Relaxed point defects in Zn2TaN3 (Cmc21)

Each is one defect in a periodic cell, named by the atoms that it adds and removes. Nearby atoms may have rearranged, and its site needn't be the most stable one. Unless it was free, the lattice is the bulk crystal's, which may come from another functional.

O in place of one N atom (N35OTa12Zn24, charge -1), loosely relaxed in r2SCAN:
72
Lattice="-9.7975 0 0 -4.8988 8.5997 0 0 0 -10.7527" pbc="T T T"
Zn -1.665 0.949 -10.696
Zn -8.139 0.953 -10.691
N -9.801 3.771 -9.007
N -4.903 0.898 -8.817
N -4.902 6.657 -8.814
N -6.453 3.88 -8.742
N -3.342 3.871 -8.744
N -11.361 6.72 -8.73
N -8.23 6.711 -8.732
N -8.224 1.06 -8.642
N -1.57 1.063 -8.65
Zn -6.567 1.983 -8.053
Zn -3.226 1.983 -8.052
Zn -11.426 4.762 -8.116
Zn -8.169 4.766 -8.117
Ta -4.892 4.79 -8.119
Ta -9.79 7.63 -8.123
Zn -12.997 7.728 -8.067
Zn -6.593 7.724 -8.071
Ta -9.795 1.993 -7.992
N -11.385 4.767 -6.068
N -8.216 4.769 -6.064
N -4.893 4.834 -6.128
N -6.476 7.576 -6.05
N -9.792 7.716 -6.135
O -9.79 1.666 -5.952
N -6.465 1.897 -6.015
N -3.337 1.889 -6.02
N -13.115 7.566 -6.046
Ta -9.802 3.787 -5.668
Ta -4.906 0.971 -5.414
Zn -6.593 3.801 -5.374
Zn -3.208 3.799 -5.378
Zn -11.456 6.627 -5.372
Zn -8.136 6.632 -5.376
Ta -4.903 6.691 -5.425
Zn -8.002 0.804 -5.318
Zn -1.797 0.807 -5.318
N -9.806 3.638 -3.504
N -4.903 0.868 -3.434
N -6.456 3.827 -3.354
N -3.34 3.821 -3.356
N -4.904 6.607 -3.439
N -8.236 6.68 -3.352
N -8.188 0.915 -3.341
N -1.61 0.924 -3.342
N -11.353 6.686 -3.348
Ta -9.793 1.824 -2.788
Zn -11.427 4.74 -2.767
Zn -8.167 4.741 -2.767
Zn -6.588 1.929 -2.673
Zn -3.21 1.932 -2.672
Ta -4.892 4.747 -2.739
Zn -12.991 7.64 -2.657
Ta -9.789 7.603 -2.735
Zn -6.599 7.641 -2.662
N -9.794 1.934 -0.806
N -4.893 4.857 -0.756
N -9.792 7.714 -0.751
N -11.388 4.778 -0.724
N -8.207 4.769 -0.725
N -6.471 1.896 -0.644
N -3.331 1.89 -0.645
N -13.129 7.641 -0.63
N -6.469 7.645 -0.633
Ta -9.802 3.831 -0.18
Ta -4.905 0.977 -0.046
Zn -6.592 3.807 -0.014
Zn -3.204 3.807 -0.017
Zn -11.479 6.643 -0.002
Zn -8.116 6.642 -0.006
Ta -4.904 6.718 -0.044

O in place of one N atom (N35OTa12Zn24, atomic moments summing to 0.7 μB), loosely relaxed in r2SCAN:
72
Lattice="-9.7975 0 0 -4.8988 8.5997 0 0 0 -10.7527" pbc="T T T"
Zn -8.127 0.942 -10.726
Zn -1.673 0.941 -10.725
N -9.802 3.783 -8.91
N -4.904 0.894 -8.816
N -4.902 6.634 -8.82
N -8.25 1.032 -8.676
N -1.544 1.036 -8.678
N -3.337 3.849 -8.737
N -6.458 3.858 -8.735
N -11.366 6.727 -8.736
N -8.225 6.719 -8.737
Zn -6.575 1.961 -8.063
Zn -3.22 1.961 -8.062
Zn -11.462 4.801 -8.112
Zn -8.132 4.802 -8.111
Ta -4.891 4.769 -8.12
Ta -9.79 7.627 -8.123
Zn -13.015 7.7 -8.078
Zn -6.576 7.696 -8.08
Ta -9.792 1.966 -8.019
N -11.372 4.741 -6.068
N -8.227 4.74 -6.064
N -4.893 4.829 -6.13
N -13.12 7.574 -6.052
N -6.474 7.582 -6.054
N -9.793 7.707 -6.134
O -9.787 1.746 -6.001
N -6.473 1.886 -6.028
N -3.328 1.878 -6.03
Ta -9.803 3.78 -5.582
Ta -4.905 0.966 -5.427
Zn -6.583 3.788 -5.37
Zn -3.215 3.786 -5.374
Zn -11.464 6.623 -5.379
Zn -8.13 6.626 -5.382
Ta -4.904 6.686 -5.429
Zn -7.985 0.791 -5.301
Zn -1.814 0.793 -5.3
N -9.804 3.688 -3.526
N -4.903 0.874 -3.448
N -6.46 3.832 -3.352
N -3.335 3.825 -3.354
N -4.904 6.611 -3.446
N -11.358 6.695 -3.357
N -8.232 6.688 -3.358
N -8.211 0.943 -3.336
N -1.585 0.95 -3.337
Ta -9.792 1.863 -2.764
Zn -6.58 1.936 -2.673
Zn -3.216 1.936 -2.671
Ta -4.892 4.749 -2.74
Zn -11.448 4.768 -2.74
Zn -8.145 4.769 -2.737
Zn -13.002 7.648 -2.667
Ta -9.79 7.611 -2.743
Zn -6.59 7.648 -2.669
N -9.794 1.958 -0.782
N -4.894 4.852 -0.758
N -9.793 7.715 -0.761
N -11.373 4.768 -0.702
N -8.224 4.761 -0.702
N -6.469 1.896 -0.648
N -3.332 1.889 -0.649
N -13.131 7.635 -0.644
N -6.468 7.641 -0.645
Ta -9.803 3.838 -0.114
Ta -4.905 6.713 -0.051
Ta -4.905 0.974 -0.049
Zn -6.589 3.803 -0.011
Zn -3.21 3.803 -0.014
Zn -11.479 6.653 -0.012
Zn -8.118 6.653 -0.014

O in place of one N atom (N71OTa24Zn48, charge +1), relaxed in r2SCAN:
144
Lattice="9.7975 5.7332 -5.3764 9.7975 -5.7332 5.3764 0 -11.4663 -5.3764" pbc="T T T"
N 9.802 -7.699 -8.815
N 9.8 -2.012 -8.807
N 6.471 -7.621 -8.73
N 13.143 -7.631 -8.741
O 11.392 -4.784 -8.739
N 8.259 -4.745 -8.717
Zn 8.106 -6.663 -8.056
Ta 9.819 -3.854 -8.127
Zn 11.496 -6.791 -8.038
N 9.79 -3.766 -6.173
N 9.8 -9.482 -6.134
N 11.367 -6.697 -6.053
N 4.9 -6.619 -6.132
N 14.703 -6.622 -6.134
N 13.118 -3.85 -6.05
N 9.799 1.982 -6.13
N 3.346 -9.562 -6.038
N 6.471 -9.574 -6.039
N 13.134 -9.57 -6.043
N 16.269 -9.574 -6.037
N 8.231 -6.711 -6.036
N 6.473 -3.842 -6.042
N 8.238 -0.974 -6.038
N 11.362 -0.977 -6.036
Zn 1.705 -10.545 -5.544
Ta 4.91 -10.495 -5.435
Zn 8.118 -10.547 -5.381
Zn 11.488 -10.543 -5.383
Ta 14.699 -10.49 -5.431
Zn 17.904 -10.545 -5.389
Zn 3.216 -7.663 -5.388
Zn 6.582 -7.675 -5.379
Zn 13.015 -7.677 -5.375
Zn 16.385 -7.678 -5.377
Ta 9.798 -7.624 -5.429
Ta 4.903 -4.756 -5.431
Zn 8.106 -4.815 -5.374
Zn 11.485 -4.813 -5.372
Ta 14.695 -4.764 -5.425
Zn 6.586 -1.943 -5.384
Ta 9.799 -1.9 -5.437
Zn 13.011 -1.944 -5.378
Zn 8.109 0.923 -5.382
Zn 11.486 0.924 -5.38
Ta 9.799 3.84 -5.427
N 9.798 -1.984 -3.456
N 6.471 -13.36 -3.352
N 9.801 -13.448 -3.436
N 13.134 -13.354 -3.353
N 4.908 -10.584 -3.449
N 14.704 -10.578 -3.446
N 8.235 -10.494 -3.353
N 11.367 -10.491 -3.353
N 9.799 -7.71 -3.45
N 3.32 -7.638 -3.355
N 13.13 -7.622 -3.351
N 16.266 -7.627 -3.351
N 1.567 -4.766 -3.353
N 4.9 -4.849 -3.446
N 8.236 -4.757 -3.352
N 11.362 -4.757 -3.357
N 14.697 -4.847 -3.445
N 18.031 -4.765 -3.354
N 3.335 -1.897 -3.352
N 6.468 -1.895 -3.355
N 13.132 -1.896 -3.355
N 16.265 -1.895 -3.353
N 4.904 0.886 -3.442
N 14.703 0.883 -3.447
N 8.234 0.973 -3.353
N 11.362 0.976 -3.351
N 6.463 -7.624 -3.349
Ta 4.909 -12.446 -2.739
Zn 8.119 -12.391 -2.692
Zn 11.488 -12.386 -2.692
Ta 14.699 -12.439 -2.742
Ta 9.802 -9.574 -2.743
Zn 3.355 -9.494 -2.667
Zn 6.603 -9.52 -2.686
Zn 13.015 -9.524 -2.693
Zn 16.379 -9.52 -2.688
Zn 1.692 -6.651 -2.679
Ta 4.896 -6.708 -2.747
Zn 8.115 -6.655 -2.689
Zn 11.485 -6.654 -2.685
Ta 14.697 -6.71 -2.738
Zn 17.904 -6.655 -2.686
Zn 3.215 -3.795 -2.693
Zn 6.588 -3.79 -2.689
Ta 9.798 -3.839 -2.737
Zn 13.011 -3.792 -2.686
Zn 16.386 -3.791 -2.69
Ta 4.902 -0.979 -2.746
Ta 14.698 -0.979 -2.742
Zn 8.116 -0.929 -2.693
Zn 11.486 -0.926 -2.692
Zn 6.588 1.945 -2.694
Ta 9.796 1.889 -2.74
Zn 13.024 1.926 -2.696
N 9.799 -9.487 -0.759
N 4.9 -6.626 -0.766
N 14.699 -6.621 -0.756
N 9.801 -3.752 -0.751
N 4.905 -0.886 -0.759
N 14.699 -0.884 -0.758
N 9.813 -15.228 -0.731
N 8.236 -12.445 -0.661
N 11.36 -12.441 -0.658
N 6.459 -9.582 -0.661
N 13.134 -9.576 -0.665
N 8.233 -6.71 -0.662
N 11.363 -6.707 -0.659
N 3.336 -3.846 -0.665
N 6.467 -3.844 -0.662
N 13.132 -3.842 -0.66
N 16.264 -3.841 -0.663
N 1.575 -0.981 -0.655
N 8.237 -0.976 -0.664
N 11.365 -0.975 -0.664
N 18.034 -0.974 -0.656
Ta 9.798 -7.627 -0.05
Ta 4.903 -4.764 -0.055
Ta 14.7 -4.759 -0.052
Ta 9.799 -13.356 -0.049
Zn 8.113 -10.541 -0.006
Zn 11.485 -10.536 -0.008
Zn 6.586 -7.678 -0.006
Zn 13.01 -7.678 -0.007
Zn 8.113 -4.812 -0.003
Zn 11.486 -4.809 -0.001
Zn 3.228 -1.951 -0.017
Zn 6.592 -1.946 -0.009
Ta 9.802 -1.89 -0.047
Zn 13.011 -1.942 -0.007
Zn 16.379 -1.943 -0.008
N 9.797 -7.718 1.936
N 8.237 -4.76 2.03
N 11.363 -4.759 2.038
Ta 9.799 -9.58 2.636
Ta 9.798 -3.841 2.642
Zn 8.113 -6.662 2.685
Zn 11.485 -6.669 2.674
Zn 6.588 -3.794 2.686
Zn 13.024 -3.786 2.669

One interstitial Cu atom (CuN36Ta12Zn24, charge +3), loosely relaxed in r2SCAN:
73
Lattice="-9.7975 0 0 -4.8988 8.5997 0 0 0 -10.7527" pbc="T T T"
Zn -8.085 0.924 -10.734
Zn -6.567 3.784 -10.741
Zn -11.46 6.69 -10.735
Zn -8.113 6.653 -10.729
Cu -2.333 2.182 -9.687
N -4.916 0.865 -8.796
N -9.754 3.724 -8.827
N -3.244 3.701 -8.753
N -4.894 6.581 -8.805
N -8.208 0.938 -8.701
N -6.428 3.814 -8.708
N -11.356 6.676 -8.718
N -8.224 6.685 -8.713
N -1.57 0.968 -8.497
Ta -4.832 4.694 -8.167
Zn -11.427 4.781 -8.057
Zn -8.068 4.8 -8.06
Ta -9.793 7.594 -8.094
Ta -9.733 1.89 -8.05
Zn -6.575 1.925 -8.024
Zn -12.988 7.633 -8.047
Zn -6.589 7.605 -8.03
Zn -3.471 1.845 -7.713
N -4.852 4.802 -6.191
N -9.735 1.984 -6.07
N -8.178 4.764 -6.053
N -9.773 7.704 -6.113
N -6.427 1.883 -6.013
N -11.344 4.768 -6.046
N -13.109 7.618 -6.046
N -6.448 7.629 -6.016
N -3.311 1.88 -5.814
Ta -4.874 6.671 -5.475
Zn -8.065 0.902 -5.365
Zn -6.554 3.784 -5.379
Ta -9.758 3.874 -5.44
Zn -11.467 6.647 -5.362
Zn -8.107 6.648 -5.37
Ta -4.919 0.927 -5.333
Zn -1.614 0.901 -5.33
Zn -3.181 3.844 -5.346
N -9.745 3.787 -3.466
N -4.86 6.609 -3.494
N -8.155 0.947 -3.351
N -4.881 0.871 -3.355
N -6.428 3.829 -3.353
N -8.229 6.682 -3.353
N -3.287 3.865 -3.316
N -11.344 6.726 -3.346
N -1.516 0.951 -3.247
Ta -9.691 1.919 -2.808
Zn -3.21 1.961 -2.813
Ta -4.878 4.769 -2.757
Zn -6.548 7.559 -2.791
Zn -6.55 1.941 -2.66
Zn -11.406 4.827 -2.728
Zn -8.063 4.805 -2.686
Ta -9.771 7.599 -2.696
Zn -12.986 7.659 -2.676
Zn -1.584 0.849 -0.776
N -9.702 1.993 -0.821
N -4.907 4.869 -0.759
N -3.28 1.964 -0.657
N -11.275 4.823 -0.69
N -8.181 4.759 -0.654
N -6.475 7.551 -0.708
N -9.764 7.74 -0.707
N -6.431 1.89 -0.627
N -13.122 7.631 -0.648
Zn -3.205 4.002 -0.279
Ta -9.746 3.851 -0.069
Ta -4.877 0.98 -0.025
Ta -4.894 6.718 -0.038

One interstitial Cu atom (CuN36Ta12Zn24, charge -1), loosely relaxed in r2SCAN:
73
Lattice="-9.7975 0 0 -4.8988 8.5997 0 0 0 -10.7527" pbc="T T T"
Zn -8.183 1.032 -10.735
Zn -6.576 3.829 -10.738
Zn -11.463 6.653 -10.743
Zn -8.106 6.674 -10.737
Cu -2.227 1.507 -9.903
N -9.797 3.712 -8.927
N -4.926 0.919 -8.767
N -4.92 6.677 -8.799
N -6.448 3.891 -8.724
N -3.344 3.887 -8.714
N -11.354 6.735 -8.725
N -8.221 6.745 -8.716
N -8.268 1.065 -8.627
N -1.58 1.077 -8.237
Zn -6.6 1.997 -8.056
Zn -11.409 4.782 -8.119
Zn -8.166 4.788 -8.127
Ta -4.899 4.812 -8.102
Ta -9.792 7.642 -8.095
Zn -12.997 7.734 -8.089
Zn -6.584 7.689 -8.003
Ta -9.752 2.006 -7.772
Zn -3.349 2.067 -7.837
N -11.4 4.805 -6.096
N -8.149 4.807 -6.102
N -4.882 4.847 -6.117
N -13.101 7.58 -6.064
N -9.788 7.731 -6.112
N -6.433 1.934 -6.023
N -6.469 7.574 -5.969
N -3.361 1.931 -5.872
N -9.759 1.79 -5.646
Ta -9.772 3.917 -5.585
Zn -7.961 0.818 -5.372
Zn -1.772 0.839 -5.351
Ta -4.928 0.976 -5.36
Zn -6.58 3.823 -5.359
Zn -11.458 6.648 -5.353
Zn -8.146 6.641 -5.365
Ta -4.87 6.699 -5.416
Zn -3.184 3.864 -5.347
N -9.752 3.863 -3.507
N -8.03 0.932 -3.355
N -4.896 0.896 -3.382
Ta -9.694 1.898 -3.414
N -4.837 6.628 -3.431
N -8.271 6.688 -3.352
N -6.426 3.876 -3.328
N -3.299 3.871 -3.326
N -11.354 6.727 -3.331
N -1.621 0.905 -3.243
Zn -6.584 7.514 -2.826
Zn -3.247 1.98 -2.747
Zn -11.386 4.793 -2.718
Zn -8.138 4.78 -2.686
Ta -4.856 4.778 -2.708
Ta -9.794 7.631 -2.699
Zn -6.56 1.986 -2.606
Zn -12.964 7.707 -2.621
Zn -1.316 0.861 -1.151
N -9.588 2.058 -1.112
N -3.299 1.916 -0.666
N -11.328 4.777 -0.688
N -8.199 4.787 -0.657
N -4.85 4.862 -0.722
N -6.447 7.557 -0.729
N -9.785 7.736 -0.711
N -6.421 1.921 -0.593
N -13.115 7.67 -0.603
Ta -9.763 3.774 -0.156
Ta -4.883 0.988 -0.002
Zn -3.172 3.872 -0.001
Ta -4.883 6.73 -0.033

One interstitial Cu atom (CuN36Ta12Zn24, charge +2, atomic moments summing to 0.9 μB), loosely relaxed in r2SCAN:
73
Lattice="-9.7975 0 0 -4.8988 8.5997 0 0 0 -10.7527" pbc="T T T"
Zn -8.083 0.921 -10.736
Zn -6.565 3.782 -10.739
Zn -8.11 6.649 -10.729
Zn -11.458 6.691 -10.733
Cu -2.326 2.18 -9.683
N -4.915 0.863 -8.798
N -9.76 3.726 -8.823
N -3.257 3.715 -8.765
N -4.893 6.584 -8.803
N -8.215 0.947 -8.708
N -6.424 3.821 -8.711
N -11.358 6.679 -8.715
N -8.226 6.686 -8.716
N -1.56 0.96 -8.503
Ta -4.836 4.703 -8.153
Zn -11.434 4.785 -8.056
Zn -8.069 4.8 -8.058
Zn -12.994 7.642 -8.051
Ta -9.792 7.589 -8.093
Ta -9.728 1.89 -8.045
Zn -6.581 1.925 -8.036
Zn -6.588 7.606 -8.03
Zn -3.471 1.848 -7.721
N -4.853 4.805 -6.181
N -9.735 1.984 -6.064
N -9.773 7.702 -6.112
N -6.423 1.88 -6.02
N -11.338 4.763 -6.045
N -8.183 4.756 -6.05
N -13.107 7.615 -6.042
N -6.445 7.621 -6.013
N -3.31 1.879 -5.82
Ta -4.872 6.678 -5.468
Zn -8.063 0.9 -5.372
Zn -6.554 3.782 -5.38
Zn -3.18 3.843 -5.351
Ta -9.759 3.868 -5.43
Zn -8.098 6.647 -5.372
Zn -11.469 6.651 -5.365
Ta -4.917 0.932 -5.338
Zn -1.612 0.899 -5.34
N -9.748 3.788 -3.456
N -4.86 6.611 -3.485
N -8.159 0.95 -3.355
N -4.881 0.873 -3.356
N -6.426 3.832 -3.353
N -8.232 6.683 -3.352
N -1.514 0.953 -3.252
N -3.291 3.87 -3.319
N -11.342 6.728 -3.345
Ta -9.692 1.917 -2.804
Zn -3.206 1.966 -2.812
Ta -4.878 4.772 -2.753
Zn -6.55 7.565 -2.8
Zn -6.553 1.942 -2.664
Zn -11.411 4.827 -2.726
Zn -8.063 4.803 -2.684
Ta -9.772 7.6 -2.697
Zn -12.988 7.662 -2.678
Zn -1.588 0.842 -0.782
N -9.702 1.99 -0.82
N -4.906 4.866 -0.756
N -3.281 1.962 -0.662
N -11.273 4.817 -0.689
N -8.183 4.752 -0.653
N -6.472 7.543 -0.713
N -9.762 7.737 -0.706
N -6.427 1.884 -0.632
N -13.123 7.624 -0.65
Zn -3.204 4.005 -0.253
Ta -9.747 3.845 -0.062
Ta -4.874 0.984 -0.028
Ta -4.892 6.718 -0.036

One interstitial Cu atom (CuN72Ta24Zn48, charge +1), loosely relaxed in r2SCAN:
145
Lattice="9.7975 5.7332 -5.3764 9.7975 -5.7332 5.3764 0 -11.4663 -5.3764" pbc="T T T"
N 9.795 -7.695 -8.772
N 6.461 -7.626 -8.721
N 13.127 -7.619 -8.721
N 8.219 -4.78 -8.732
N 11.367 -4.76 -8.739
Zn 11.49 -6.647 -8.053
Ta 9.788 -3.852 -8.144
Zn 8.099 -6.659 -8.047
N 9.799 -3.714 -6.155
N 9.799 -9.478 -6.117
N 4.902 -6.612 -6.13
N 14.69 -6.609 -6.133
N 9.796 2.038 -6.069
N 3.331 -9.564 -6.041
N 6.463 -9.566 -6.033
N 13.13 -9.565 -6.032
N 16.26 -9.569 -6.041
N 8.23 -6.687 -6.026
N 11.364 -6.684 -6.029
N 6.47 -3.821 -6.043
N 13.129 -3.817 -6.041
N 8.22 -0.953 -5.991
N 11.385 -0.945 -5.969
Zn 17.89 -10.55 -5.383
Zn 1.696 -10.544 -5.388
Ta 4.897 -10.481 -5.425
Zn 8.109 -10.534 -5.381
Zn 11.485 -10.535 -5.377
Ta 14.693 -10.485 -5.426
Zn 3.205 -7.668 -5.39
Zn 6.59 -7.67 -5.389
Zn 13.003 -7.667 -5.388
Zn 16.374 -7.669 -5.396
Ta 9.797 -7.61 -5.429
Zn 8.117 -4.788 -5.384
Zn 11.48 -4.786 -5.383
Ta 4.909 -4.75 -5.434
Ta 14.689 -4.749 -5.433
Ta 9.798 -1.879 -5.414
Ta 9.795 3.893 -5.372
Zn 6.56 -1.938 -5.343
Zn 13.043 -1.941 -5.329
Zn 8.107 0.956 -5.34
Zn 11.488 0.973 -5.33
N 19.509 -7.821 -3.605
N 9.794 -13.452 -3.43
N 6.455 -13.357 -3.358
N 13.132 -13.354 -3.353
N 4.898 -10.569 -3.44
N 14.691 -10.574 -3.441
N 8.233 -10.486 -3.353
N 9.8 -7.705 -3.448
N 3.4 -7.625 -3.362
N 6.506 -7.631 -3.358
N 13.098 -7.625 -3.357
N 16.204 -7.636 -3.368
N 4.918 -4.838 -3.449
N 14.687 -4.839 -3.449
N 8.238 -4.744 -3.355
N 11.363 -4.744 -3.354
N 9.796 -1.969 -3.44
N 3.337 -1.885 -3.353
N 16.263 -1.894 -3.35
N 4.899 0.895 -3.445
N 14.695 0.892 -3.442
N 11.363 -10.49 -3.347
N 1.556 -4.678 -3.289
N 18.065 -4.715 -3.302
N 6.466 -1.883 -3.331
N 13.133 -1.883 -3.323
N 8.23 0.985 -3.328
N 11.366 0.986 -3.322
Ta 4.897 -12.434 -2.741
Zn 8.099 -12.387 -2.726
Zn 11.487 -12.39 -2.713
Ta 14.696 -12.437 -2.739
Ta 9.798 -9.567 -2.746
Zn 3.21 -9.527 -2.693
Zn 6.589 -9.527 -2.689
Zn 13.01 -9.523 -2.695
Zn 16.376 -9.535 -2.697
Ta 4.965 -6.699 -2.743
Ta 14.65 -6.702 -2.744
Zn 8.138 -6.646 -2.705
Zn 11.465 -6.646 -2.704
Zn 3.284 -3.761 -2.672
Zn 6.598 -3.78 -2.687
Ta 9.801 -3.83 -2.736
Zn 13.006 -3.784 -2.685
Zn 16.345 -3.777 -2.679
Ta 4.9 -0.96 -2.734
Ta 14.703 -0.964 -2.732
Zn 8.112 -0.914 -2.676
Zn 11.484 -0.914 -2.675
Zn 6.579 1.947 -2.681
Ta 9.798 1.903 -2.721
Zn 13.017 1.951 -2.679
Zn 2.03 -6.577 -2.476
Zn 17.659 -6.641 -2.539
N 9.791 -15.314 -0.836
N 9.8 -9.478 -0.754
N 4.916 -6.613 -0.76
N 14.688 -6.615 -0.759
N 9.8 -3.742 -0.751
N 4.896 -0.875 -0.752
N 14.699 -0.88 -0.751
N 8.215 -12.439 -0.696
N 11.357 -12.443 -0.673
N 6.468 -9.568 -0.655
N 13.137 -9.563 -0.66
N 8.231 -6.697 -0.682
N 11.366 -6.698 -0.681
N 3.336 -3.833 -0.655
N 6.462 -3.832 -0.666
N 13.136 -3.832 -0.665
N 16.265 -3.839 -0.66
N 1.573 -0.976 -0.658
N 8.231 -0.968 -0.653
N 11.363 -0.969 -0.652
N 18.019 -0.978 -0.658
Ta 9.776 -13.435 -0.206
Zn 11.495 -10.522 -0.065
Ta 9.798 -7.601 -0.069
Ta 14.694 -4.753 -0.051
Zn 8.111 -10.532 -0.041
Zn 6.597 -7.67 -0.001
Zn 13.003 -7.666 -0.003
Ta 4.905 -4.752 -0.047
Zn 8.107 -4.803 -0.022
Zn 11.491 -4.804 -0.021
Zn 3.219 -1.933 0.008
Zn 6.58 -1.935 -0.008
Ta 9.796 -1.885 -0.043
Zn 13.012 -1.937 -0.004
Zn 16.375 -1.94 0.007
Cu 9.883 -11.685 1.738
N 9.795 -7.624 1.916
N 8.204 -4.767 1.994
N 11.389 -4.768 1.995
Ta 9.797 -3.882 2.569
Ta 9.793 -9.418 2.715
Zn 8.09 -6.635 2.696
Zn 11.506 -6.635 2.697
Zn 6.582 -3.784 2.683
Zn 13.012 -3.785 2.682

One interstitial Mg atom (MgN36Ta12Zn24), loosely relaxed in r2SCAN:
73
Lattice="-9.7975 0 0 -4.8988 8.5997 0 0 0 -10.7527" pbc="T T T"
Zn -8.068 0.883 -10.746
Zn -11.501 6.599 -10.721
Zn -8.13 6.643 -10.741
Ta -4.861 6.628 -10.681
Mg -2.073 2.777 -9.829
N -9.86 3.667 -8.894
N -4.925 0.867 -8.818
N -1.584 1.064 -8.776
N -6.45 3.845 -8.773
N -8.197 0.988 -8.73
N -11.37 6.69 -8.705
N -8.258 6.697 -8.722
N -4.952 6.789 -8.671
N -3.244 3.694 -8.556
Ta -4.831 4.775 -8.307
Ta -9.75 1.86 -8.076
Zn -6.566 1.96 -8.066
Zn -8.06 4.823 -8.072
Ta -9.812 7.609 -8.089
Zn -13.009 7.692 -8.051
Zn -6.626 7.734 -8.078
Zn -11.491 4.863 -7.955
Zn -3.354 1.803 -7.833
N -4.881 4.881 -6.196
N -9.788 1.978 -6.098
N -8.249 4.747 -6.078
N -9.814 7.703 -6.107
N -6.532 7.685 -6.066
N -6.447 1.88 -6.049
N -11.349 4.763 -5.981
N -13.077 7.664 -6.041
N -3.345 1.863 -5.889
Ta -4.913 6.756 -5.571
Zn -6.55 3.81 -5.503
Ta -4.933 0.945 -5.355
Ta -9.791 3.836 -5.395
Zn -3.245 3.821 -5.393
Zn -8.12 6.662 -5.396
Zn -8.089 0.932 -5.349
Zn -1.681 0.909 -5.291
Zn -11.503 6.663 -5.317
N -4.915 6.681 -3.607
N -6.521 3.777 -3.486
N -4.924 0.855 -3.368
N -9.795 3.734 -3.407
N -3.314 3.801 -3.362
N -8.262 6.692 -3.372
N -8.23 0.939 -3.323
N -1.573 0.942 -3.269
N -11.387 6.671 -3.287
Ta -4.956 4.773 -2.999
Zn -8.073 4.8 -2.76
Ta -9.784 1.864 -2.728
Zn -6.59 1.941 -2.689
Zn -11.505 4.752 -2.677
Zn -13.064 7.627 -2.677
Ta -9.809 7.587 -2.699
Zn -6.567 7.579 -2.722
Zn -3.212 1.961 -2.644
N -5.149 4.955 -1.122
N -9.785 1.948 -0.729
N -6.44 1.899 -0.655
N -8.172 4.784 -0.74
N -6.477 7.451 -0.689
N -9.803 7.703 -0.71
N -3.277 1.942 -0.565
N -11.378 4.615 -0.582
N -13.136 7.577 -0.632
Zn -1.637 0.669 -0.21
Ta -9.676 3.839 -0.119
Zn -6.52 3.837 -0.07
Zn -3.578 4.306 -0.135
Ta -4.883 0.98 -0.041

One interstitial Mg atom (MgN36Ta12Zn24, charge -2), loosely relaxed in r2SCAN:
73
Lattice="-9.7975 0 0 -4.8988 8.5997 0 0 0 -10.7527" pbc="T T T"
Zn -8.094 0.859 -10.732
Zn -11.459 6.588 -10.731
Zn -8.158 6.609 -10.728
Ta -4.853 6.614 -10.675
Mg -1.942 2.75 -9.859
N -9.867 3.589 -8.907
N -4.905 0.869 -8.792
N -6.438 3.848 -8.772
N -8.133 0.955 -8.711
N -1.622 1.025 -8.734
N -3.226 3.703 -8.655
N -11.343 6.69 -8.706
N -8.252 6.694 -8.705
N -4.932 6.795 -8.651
Ta -4.817 4.766 -8.317
Zn -8.151 4.751 -8.168
Ta -9.736 1.8 -8.103
Zn -6.554 1.967 -8.054
Ta -9.797 7.612 -8.073
Zn -11.408 4.814 -8.038
Zn -12.976 7.68 -8.035
Zn -6.619 7.711 -8.042
Zn -3.315 1.828 -7.846
N -4.861 4.921 -6.187
N -9.775 1.947 -6.136
N -8.216 4.777 -6.137
N -9.799 7.725 -6.091
N -6.437 1.905 -6.027
N -11.371 4.8 -6.049
N -13.06 7.706 -6.011
N -6.522 7.718 -6.025
N -3.329 1.888 -5.893
Ta -4.897 6.79 -5.554
Ta -9.79 3.846 -5.516
Zn -6.537 3.854 -5.521
Ta -4.917 0.974 -5.35
Zn -3.235 3.855 -5.419
Zn -8.104 6.658 -5.397
Zn -8.098 0.979 -5.281
Zn -11.49 6.669 -5.327
Zn -1.654 0.952 -5.22
N -9.803 3.803 -3.599
N -4.907 6.731 -3.585
N -6.496 3.839 -3.501
N -4.912 0.897 -3.368
N -3.306 3.847 -3.388
N -8.244 6.728 -3.372
N -11.373 6.713 -3.298
N -8.215 1.036 -3.245
N -1.574 1.043 -3.198
Ta -4.93 4.818 -2.991
Zn -8.13 4.778 -2.802
Zn -6.577 2.009 -2.667
Zn -11.442 4.748 -2.729
Ta -9.793 7.623 -2.709
Zn -13.044 7.702 -2.659
Zn -6.565 7.667 -2.686
Ta -9.768 1.983 -2.575
Zn -3.199 2.016 -2.604
N -5.076 4.919 -1.099
N -8.092 4.805 -0.774
N -6.489 7.391 -0.665
N -9.782 7.719 -0.721
N -6.43 1.894 -0.628
N -11.396 4.654 -0.629
N -13.109 7.531 -0.622
N -9.843 1.762 -0.536
N -3.286 1.961 -0.532
Ta -9.663 3.84 -0.357
Zn -1.589 0.581 -0.101
Zn -6.503 3.839 -0.072
Zn -3.537 4.219 -0.135
Ta -4.873 0.988 -0.016
